Relaxed point defects in CuAlSi2Zn2O8 (R3)

Each is one defect in a periodic cell, named by the atoms that it adds and removes. Nearby atoms may have rearranged, and its site needn't be the most stable one. Unless it was free, the lattice is the bulk crystal's, which may come from another functional.

Si in place of one O atom (Al6Cu6O47Si13Zn12, charge +1, atomic moments summing to 0.7 μB), loosely relaxed in r2SCAN:
84
Lattice="6.911 3.9901 -6.1498 -6.911 3.9901 -6.1498 0 7.9801 6.1498" pbc="T T T"
O 0.051 10.458 -9.808
O -2.219 6.695 -9.667
O 2.19 6.781 -9.646
Al -1.23 10.509 -8.646
Al -1.556 5.647 -8.427
Al 2.891 7.809 -8.419
O 0.234 5.544 -8.285
O -0.428 10.359 -7.061
Zn 1.595 10.338 -6.932
O -2.002 6.299 -6.822
O 2.366 7.161 -6.829
Zn -2.754 8.169 -6.808
Zn 1.302 5.461 -6.618
Si -1.275 10.488 -5.652
O -2.474 11.554 -5.747
O -2.171 3.986 -5.499
O 4.418 8.141 -5.509
Si -1.627 5.513 -5.384
Cu 5.72 6.457 -5.409
Si 2.818 7.884 -5.392
O -1.861 9.034 -5.274
O 2.048 9.333 -5.326
O 0 5.464 -5.237
Si -0.014 12.902 -5.155
O 4.628 4.825 -5.1
O -4.909 5.411 -5.138
O -0.141 11.159 -4.65
O -2.255 6.299 -4.152
O 2.421 6.953 -4.165
Si -5.241 6.266 -3.819
O -4.591 7.768 -3.761
O 4.951 10.342 -3.823
O -4.517 11.062 -3.826
O -0.408 2.493 -3.737
O 2.45 4.049 -3.698
Si 4.06 4.21 -3.735
Zn 1.168 5.574 -3.677
Zn -2.635 8.125 -3.687
Zn 1.524 10.307 -3.727
O 2.287 12.102 -3.352
Si 1.295 13.4 -3.424
O -2.397 12.099 -2.56
O -4.76 5.416 -2.462
O 4.816 8.029 -2.517
O -2.297 3.79 -2.37
O 4.607 5.091 -2.44
Si 5.352 9.562 -2.397
Si -4.018 11.806 -2.416
Si -1.24 2.561 -2.282
Cu -1.665 5.947 -2.333
Cu 2.657 7.603 -2.283
O 0.282 5.36 -2.024
O -2.148 8.932 -2.023
O 1.834 9.501 -2.038
Cu -1.193 10.705 -1.929
O -4.365 10.894 -1.154
O 4.687 10.326 -1.149
O -0.247 2.642 -1.041
Zn -5.643 9.48 -0.801
Zn 1.588 2.213 -0.671
Si 1.163 5.333 -0.695
O -4.303 7.976 -0.733
Si -2.698 8.203 -0.695
Si 1.618 10.289 -0.655
Zn 4.197 12.166 -0.706
O 2.241 4.112 -0.604
O -2.001 6.741 -0.489
O 1.993 6.735 -0.531
O 2.263 11.774 -0.528
O 0.013 10.435 -0.374
O 0.169 5.303 0.641
O 2.195 9.386 0.637
Al -1.57 5.611 0.749
Al 2.741 7.693 0.689
O -2.268 9.078 0.666
Cu -4.498 11.356 0.732
Cu 4.919 9.858 0.756
Al -1.237 10.523 0.839
Zn 1.259 5.362 2.308
Zn -2.736 8.176 2.381
Zn 1.582 10.327 2.364
O 0.068 5.575 3.771
O 2.16 9.259 3.848
O -2.105 9.153 3.907

Si in place of one O atom (Al6Cu6O47Si13Zn12, charge -1, atomic moments summing to 0.7 μB), loosely relaxed in r2SCAN:
84
Lattice="6.911 3.9901 -6.1498 -6.911 3.9901 -6.1498 0 7.9801 6.1498" pbc="T T T"
O 0.141 10.309 -9.72
O -2.256 6.798 -9.529
O 2.448 6.604 -9.37
Al -1.149 10.493 -8.581
O 0.191 5.475 -8.405
Al -1.582 5.668 -8.423
Al 2.997 7.799 -8.294
Zn -2.834 8.139 -6.927
O -0.432 10.374 -6.917
Zn 1.31 5.489 -6.763
O -1.979 6.33 -6.8
Zn 1.607 10.338 -6.839
O 2.351 7.184 -6.739
Cu -1.284 13.211 -5.936
Cu -5.026 3.839 -5.702
O -2.389 11.653 -5.69
Cu 6.481 4.867 -5.579
O 4.413 8.173 -5.496
Si -1.316 10.427 -5.492
O -2.15 4.069 -5.394
Si -1.576 5.575 -5.356
O -2.2 9.074 -5.387
O 0.06 5.5 -5.318
Si 2.844 7.896 -5.315
O 2.047 9.333 -5.27
O 4.5 4.926 -5.105
O -4.602 5.686 -5.08
Si 0.04 14.696 -5.142
O -0.441 10.596 -4.183
O -2.043 6.426 -4.092
O 2.434 6.998 -4.063
O -4.469 11.119 -3.856
O 2.009 12.157 -3.784
O -0.448 2.426 -3.685
O 2.408 4.069 -3.684
Si 4.025 4.254 -3.722
Zn 1.16 5.614 -3.733
Si -5.149 6.319 -3.705
Zn -2.661 8.194 -3.706
Zn 1.396 10.3 -3.705
O -4.624 7.86 -3.607
Si 1.223 13.595 -3.584
O 4.939 8.025 -2.593
Si 5.331 9.614 -2.519
O -2.385 12.127 -2.516
O 4.555 5.201 -2.447
O -4.622 5.436 -2.38
Si -3.976 11.811 -2.407
Cu 2.885 7.905 -2.292
Si -1.255 2.425 -2.202
O -2.184 3.759 -2.217
Cu -1.682 5.899 -2.225
Cu -0.961 10.544 -2.211
O 0.313 5.475 -2.047
O -2.274 8.964 -2.01
O 1.745 9.492 -2.002
O 4.54 10.236 -1.283
O -4.314 10.852 -1.185
O -0.297 2.342 -0.922
Zn -5.801 9.558 -0.761
Zn 1.603 2.258 -0.666
Si 1.172 5.436 -0.708
O -4.472 8.08 -0.652
Si -2.853 8.296 -0.675
O 2.157 4.141 -0.629
Si 1.536 10.31 -0.64
O 2.226 11.778 -0.618
Zn 4.21 12.003 -0.637
O -2.194 6.801 -0.493
O 2.094 6.765 -0.527
O -0.062 10.482 -0.352
O 0.143 5.442 0.601
Al -1.629 5.655 0.682
Al 2.797 7.781 0.675
O -2.363 9.144 0.675
O 2.116 9.419 0.651
Al -1.301 10.56 0.874
O -2.021 6.421 2.247
Zn 1.271 5.468 2.265
Zn -2.97 8.24 2.376
Zn 1.567 10.327 2.383
O 0.044 5.705 3.689
O -2.188 9.064 3.926
O 2.161 9.26 3.864

Si in place of one Al atom (Al5Cu6O48Si13Zn12, charge +1), loosely relaxed in r2SCAN:
84
Lattice="6.911 3.9901 -6.1498 -6.911 3.9901 -6.1498 0 7.9801 6.1498" pbc="T T T"
O 2.14 6.745 -9.705
O -2.065 6.825 -9.652
O -0.06 10.444 -9.593
Al -1.57 5.641 -8.47
Al 2.831 7.752 -8.468
Si -1.216 10.542 -8.457
O -0.508 10.443 -6.95
O -1.924 6.357 -6.861
O 2.373 7.109 -6.856
Zn 1.242 5.432 -6.838
Zn -2.841 8.128 -6.838
Zn 1.653 10.341 -6.85
O -2.37 11.774 -5.58
O -2.115 4.042 -5.549
O 4.442 8.126 -5.52
Cu -4.296 3.54 -5.377
Si -1.562 5.563 -5.42
Cu 5.872 6.495 -5.428
Si 2.846 7.829 -5.421
Si -1.352 10.528 -5.445
O 0.069 5.505 -5.314
O -2.201 9.142 -5.349
O 2.07 9.267 -5.336
Cu -1.664 13.957 -5.344
O 4.625 4.951 -5.117
O -5.086 5.476 -5.076
O 0.32 13.483 -5.089
O -0.31 10.647 -4.256
O -2.195 6.35 -4.185
O 2.475 6.917 -4.165
O -0.422 2.507 -3.798
Si 4.128 4.28 -3.76
O 4.971 10.294 -3.764
O -4.525 11.116 -3.793
Zn 1.173 5.547 -3.701
Si -5.318 6.284 -3.724
O -4.689 7.776 -3.678
Zn -2.704 8.148 -3.71
Zn 1.501 10.224 -3.715
O 2.179 12.093 -3.694
Si 1.198 13.393 -3.749
O 2.527 4.07 -3.634
O -2.354 3.774 -2.458
O -2.424 12.124 -2.5
Si -1.29 2.547 -2.359
O 4.679 5.243 -2.441
O -4.821 5.394 -2.409
O 4.9 7.952 -2.447
Cu -0.897 10.449 -2.371
Si -4.021 11.846 -2.365
O 0.192 13.401 -2.413
Cu -1.7 5.931 -2.316
Cu 2.4 7.529 -2.335
Si 5.39 9.543 -2.335
O 0.296 5.494 -2.003
O -2.281 8.939 -2.026
O 2.003 9.498 -2.016
O -0.31 2.678 -1.109
O 4.757 10.289 -1.084
O -4.419 10.954 -1.109
Zn 1.502 2.226 -0.66
Si 1.174 5.407 -0.665
Si -2.791 8.237 -0.677
Si 1.624 10.297 -0.676
Zn 4.229 12.12 -0.67
O 2.17 4.116 -0.616
O -4.415 8.054 -0.618
Zn -5.691 9.594 -0.623
O 2.27 11.79 -0.6
O -2.142 6.741 -0.468
O 2.102 6.753 -0.477
O -0.001 10.458 -0.506
O 0.17 5.408 0.673
Al 2.811 7.78 0.741
O -2.268 9.097 0.655
O 2.111 9.414 0.656
Al -1.221 10.54 0.741
Al -1.596 5.628 0.755
Zn 1.266 5.459 2.375
Zn -2.815 8.167 2.365
Zn 1.596 10.357 2.365
O 0.102 5.495 3.907
O -2.133 9.122 3.881
O 2.149 9.312 3.877
